Relaxed structures from a DFT study of W at the coincidence interface of Rh(111) with Si-terminated 3C-SiC(111)

They can include metastable forms and reference structures, such as a clean host or a free molecule. Learned potentials proposed many of the starting structures, and made any amorphous part.

A slab (C36Rh84Si36W, net moment 0.2 μB), relaxed in r2SCAN with the first 30 atoms held:
157
Lattice="8.0618 4.6545 0 -8.0618 4.6545 0 0 0 36.14" pbc="T T F"
Si -5.377 3.107 14.035
Si -0.003 3.106 14.035
Si 5.372 3.107 14.035
Si -2.696 4.651 14.035
Si 2.679 4.651 14.035
Si 8.054 4.651 14.035
Si -5.374 6.2 14.035
Si 0 6.201 14.035
Si 5.375 6.201 14.035
C -4.483 4.653 14.525
C 0.892 4.653 14.525
C 6.267 4.653 14.525
C 0.892 1.55 14.658
C -1.795 3.102 14.677
C 3.579 3.101 14.677
C -1.795 6.204 14.658
C 3.579 6.204 14.658
C 0.892 7.756 14.677
Rh -3.145 2.312 16.517
Rh -0.436 2.327 16.517
Rh 2.23 2.311 16.517
Rh -7.179 4.664 16.517
Rh -1.804 4.665 16.517
Rh 3.57 4.665 16.517
Rh -3.123 6.982 16.517
Rh -0.457 6.966 16.517
Rh 2.251 6.982 16.517
Rh -4.483 4.653 16.585
Rh 0.892 4.653 16.585
Rh 6.267 4.653 16.585
W 0.892 4.653 4.78
Si 2.673 1.568 6.477
Si 0.004 3.115 6.491
Si 5.371 3.101 6.495
Si -2.67 4.653 6.477
Si 2.667 4.653 6.491
Si 8.058 4.653 6.496
Si 0.004 6.19 6.491
Si 5.371 6.204 6.495
Si 2.673 7.737 6.477
C -4.482 4.653 7.044
C 0.886 1.552 7.088
C -1.791 3.098 7.088
C 3.58 3.107 7.088
C 6.267 4.653 7.088
C -1.791 6.208 7.088
C 3.58 6.198 7.088
C 0.887 7.753 7.088
C 0.892 4.653 7.192
Si 0.891 1.552 8.998
Si -1.793 3.102 8.999
Si 3.578 3.103 8.999
Si -4.482 4.653 8.973
Si 0.892 4.653 9.034
Si 6.267 4.653 8.996
Si -1.793 6.204 8.998
Si 3.578 6.202 8.998
Si 0.891 7.753 8.999
C -0.9 1.547 9.61
C -3.589 3.105 9.598
C 1.789 3.099 9.623
C -6.269 4.653 9.598
C -0.902 4.653 9.623
C 4.478 4.653 9.61
C -3.589 6.2 9.598
C 1.789 6.206 9.623
C -0.901 7.758 9.61
Si -0.9 1.548 11.512
Si -3.589 3.105 11.507
Si 1.788 3.1 11.518
Si -6.269 4.653 11.507
Si -0.901 4.653 11.518
Si 4.477 4.653 11.512
Si -3.589 6.2 11.508
Si 1.789 6.205 11.518
Si -0.901 7.757 11.512
C -2.696 1.561 12.119
C 2.68 1.557 12.122
C -0.01 3.092 12.123
C -8.053 4.652 12.119
C -2.683 4.652 12.122
C 2.695 4.652 12.123
C -0.009 6.215 12.123
C -2.698 7.745 12.119
C 2.679 7.749 12.122
Rh 0.889 1.548 18.67
Rh -1.801 1.562 18.736
Rh -5.837 3.867 18.736
Rh -3.127 3.872 18.736
Rh -0.463 3.866 18.735
Rh 2.247 3.871 18.736
Rh 4.911 3.867 18.735
Rh -4.488 6.216 18.736
Rh -1.798 6.203 18.67
Rh 0.886 6.216 18.736
Rh 3.577 6.203 18.67
Rh -0.44 8.526 18.736
Rh -0.455 0.772 20.903
Rh -4.487 3.097 20.903
Rh -1.799 3.099 20.933
Rh 0.888 3.097 20.903
Rh 3.576 3.099 20.933
Rh -5.832 5.426 20.904
Rh -3.142 5.427 20.903
Rh -0.458 5.426 20.904
Rh 2.232 5.427 20.903
Rh 4.917 5.426 20.904
Rh -1.799 7.752 20.903
Rh 0.888 7.753 20.933
Rh -3.146 2.323 23.107
Rh -0.456 2.32 23.107
Rh 2.228 2.323 23.107
Rh -4.488 4.65 23.11
Rh 0.887 4.65 23.11
Rh 6.261 4.65 23.11
Rh -7.173 4.651 23.107
Rh -1.799 4.651 23.107
Rh 3.576 4.651 23.107
Rh -3.143 6.975 23.107
Rh -0.459 6.977 23.107
Rh 2.231 6.975 23.107
Rh -1.802 1.545 25.314
Rh 0.886 1.546 25.309
Rh -5.833 3.874 25.314
Rh -3.147 3.873 25.315
Rh -0.458 3.873 25.314
Rh 2.228 3.873 25.315
Rh 4.916 3.874 25.314
Rh -4.489 6.199 25.314
Rh -1.802 6.2 25.309
Rh 0.886 6.199 25.314
Rh 3.573 6.2 25.309
Rh -0.459 8.527 25.315
Rh -0.457 0.77 27.491
Rh -4.489 3.097 27.492
Rh -1.801 3.097 27.493
Rh 0.885 3.097 27.492
Rh 3.573 3.097 27.493
Rh -5.833 5.425 27.492
Rh -3.144 5.425 27.491
Rh -0.458 5.425 27.492
Rh 2.231 5.425 27.491
Rh 4.916 5.426 27.492
Rh -1.802 7.751 27.492
Rh 0.886 7.752 27.493
Rh -3.149 2.319 29.645
Rh -0.459 2.319 29.645
Rh 2.226 2.319 29.645
Rh -7.179 4.649 29.645
Rh -4.491 4.648 29.645
Rh -1.805 4.649 29.645
Rh 0.883 4.647 29.645
Rh 3.57 4.649 29.645
Rh 6.258 4.648 29.645
Rh -3.147 6.974 29.645
Rh -0.462 6.973 29.645
Rh 2.228 6.974 29.645
